Relaxed structures: I222 Ag2BaSnS4(010) on Fd-3m Ge(111)

1 cell of Ag2BaSnS4(010) on 4 of Ge(111), with [100] along [1-21]; the film is strained by +1.2% and −1.1% in the plane and −0.2% along its normal. The learned potential PET-MAD placed the film on the substrate, for up to three pairs of terminations. DFT then relaxed up to 6 Å on each side of the interface, with the rest of the substrate held and the rest of the film rigid, and the same atoms of each slab alone.

The interface (14 Ag, 7 Ba, 56 Ge, 4 H, 28 S and 7 Sn atoms), relaxed in r2SCAN+rVV10:
116
Lattice="0 6.9296 0 -8.0016 0 0 0 0 61.44" pbc="T T F"
H -5.991 1.156 6.76
H -1.99 1.156 6.76
H -7.991 4.621 6.76
H -3.99 4.621 6.76
Ge -5.992 1.157 8.302
Ge -1.992 1.157 8.302
Ge -7.993 4.622 8.302
Ge -3.992 4.622 8.302
Ge -7.994 2.312 9.081
Ge -3.993 2.312 9.081
Ge -5.993 5.776 9.081
Ge -1.992 5.776 9.081
Ge -7.994 2.311 11.526
Ge -3.993 2.311 11.526
Ge -5.994 5.775 11.526
Ge -1.993 5.775 11.526
Ge -7.995 0.001 12.348
Ge -3.994 0.001 12.348
Ge -5.994 3.465 12.348
Ge -1.994 3.465 12.348
Ge -4.001 0 14.797
Ge 0 0 14.797
Ge -6.001 3.465 14.797
Ge -2 3.465 14.797
Ge -6.001 1.155 15.614
Ge -2 1.155 15.614
Ge -4.001 4.62 15.614
Ge 0 4.62 15.614
Ge -6.001 1.155 18.064
Ge -2 1.155 18.064
Ge -4.001 4.62 18.064
Ge 0 4.62 18.064
Ge -4.001 2.31 18.88
Ge 0 2.31 18.88
Ge -6.001 5.775 18.88
Ge -2 5.775 18.88
Ge -4.001 2.31 21.33
Ge 0 2.31 21.33
Ge -6.001 5.775 21.33
Ge -2 5.775 21.33
Ge -4.001 0 22.147
Ge 0 0 22.147
Ge -6.001 3.465 22.147
Ge -2 3.465 22.147
Ge -4.015 0.018 24.589
Ge -5.987 3.466 24.584
Ge -1.968 3.479 24.617
Ge -0.014 6.913 24.604
Ge -6.028 1.155 25.392
Ge -2.011 1.156 25.413
Ge -3.993 4.634 25.387
Ge -7.949 4.601 25.477
Ge -6.118 1.108 27.829
Ge -4.105 4.693 27.832
Ge -1.957 1.19 27.873
Ge -7.885 4.554 27.966
Ge -4.08 2.327 28.457
Ge -1.974 5.713 28.48
Ge -0.001 2.233 28.943
Ge -5.973 5.858 28.951
S -4.493 2.43 30.749
S -1.718 5.741 30.796
Ag -0.86 1.282 31.169
Ag -5.1 6.865 31.162
Sn -3.078 4.048 31.974
Ba -7.07 4.111 31.972
S -1.627 2.621 33.218
S -4.489 5.493 33.248
S -5.686 2.002 34.013
S -0.456 6.164 34.02
Sn -7.067 0.619 35.397
Ba -3.069 0.615 35.374
Ag -5.571 4.04 35.433
Ag -0.565 4.118 35.424
S -0.435 2.034 36.781
S -5.702 6.132 36.781
S -4.447 2.682 37.581
S -1.691 5.484 37.581
Ag -4.588 0.624 38.962
Ag -1.557 0.617 38.957
Ba -7.071 4.083 38.969
Sn -3.069 4.083 38.966
S -1.701 2.667 40.348
S -4.436 5.499 40.348
S -5.692 2.02 41.148
S -0.446 6.146 41.148
Sn -7.07 0.618 42.533
Ba -3.07 0.618 42.536
Ag -5.558 4.082 42.524
Ag -0.588 4.089 42.529
S -0.435 2.034 43.915
S -5.702 6.132 43.915
S -4.447 2.682 44.715
S -1.691 5.484 44.715
Ag -4.588 0.624 46.096
Ag -1.557 0.617 46.091
Ba -7.071 4.083 46.103
Sn -3.069 4.083 46.1
S -1.701 2.667 47.482
S -4.436 5.499 47.482
S -5.692 2.02 48.282
S -0.446 6.146 48.282
Sn -7.071 0.619 49.664
Ba -3.071 0.618 49.708
Ag -5.553 4.054 49.672
Ag -0.588 4.116 49.678
S -0.442 2.054 51.021
S -5.702 6.111 51.022
S -4.427 2.591 52.028
S -1.717 5.574 52.029
Ba -7.076 4.076 53.154
Ag -4.523 0.479 53.264
Ag -1.627 0.759 53.262
Sn -3.076 4.086 53.425
S -1.545 2.738 54.675
S -4.608 5.43 54.678

The strained slab of I222 Ag2BaSnS4(010) alone (14 Ag, 7 Ba, 28 S and 7 Sn atoms), relaxed in r2SCAN+rVV10:
56
Lattice="0 6.9296 0 -8.0016 0 0 0 0 38.4" pbc="T T F"
S -4.596 2.738 7.054
S -1.528 5.426 7.056
Sn -3.061 4.08 8.304
Ag -1.619 0.479 8.463
Ag -4.509 0.756 8.464
Ba -7.063 4.082 8.578
S -1.707 2.591 9.702
S -4.413 5.574 9.702
S -5.685 2.048 10.71
S -0.434 6.12 10.706
Ba -3.061 0.619 12.03
Ag -5.548 4.111 12.047
Ag -0.58 4.055 12.045
Sn -7.06 0.617 12.069
S -0.425 2.033 13.449
S -5.693 6.131 13.449
S -4.437 2.681 14.249
S -1.682 5.484 14.249
Ag -4.579 0.623 15.63
Ag -1.548 0.616 15.625
Ba -7.062 4.082 15.637
Sn -3.059 4.082 15.634
S -1.692 2.666 17.016
S -4.426 5.498 17.016
S -5.683 2.019 17.816
S -0.437 6.145 17.816
Sn -7.06 0.617 19.201
Ba -3.061 0.617 19.204
Ag -5.549 4.081 19.192
Ag -0.578 4.088 19.197
S -0.425 2.033 20.583
S -5.693 6.131 20.583
S -4.437 2.681 21.383
S -1.682 5.484 21.383
Ag -4.579 0.623 22.764
Ag -1.548 0.616 22.759
Ba -7.062 4.082 22.771
Sn -3.059 4.082 22.768
S -1.692 2.666 24.15
S -4.426 5.498 24.149
S -5.683 2.019 24.95
S -0.437 6.145 24.95
Sn -7.061 0.618 26.332
Ag -5.543 4.054 26.34
Ag -0.578 4.115 26.346
Ba -3.062 0.617 26.376
S -0.432 2.053 27.689
S -5.693 6.11 27.69
S -4.418 2.59 28.696
S -1.708 5.573 28.697
Ba -7.067 4.075 29.822
Ag -4.513 0.478 29.932
Ag -1.618 0.758 29.93
Sn -3.067 4.085 30.093
S -1.536 2.737 31.343
S -4.598 5.429 31.346
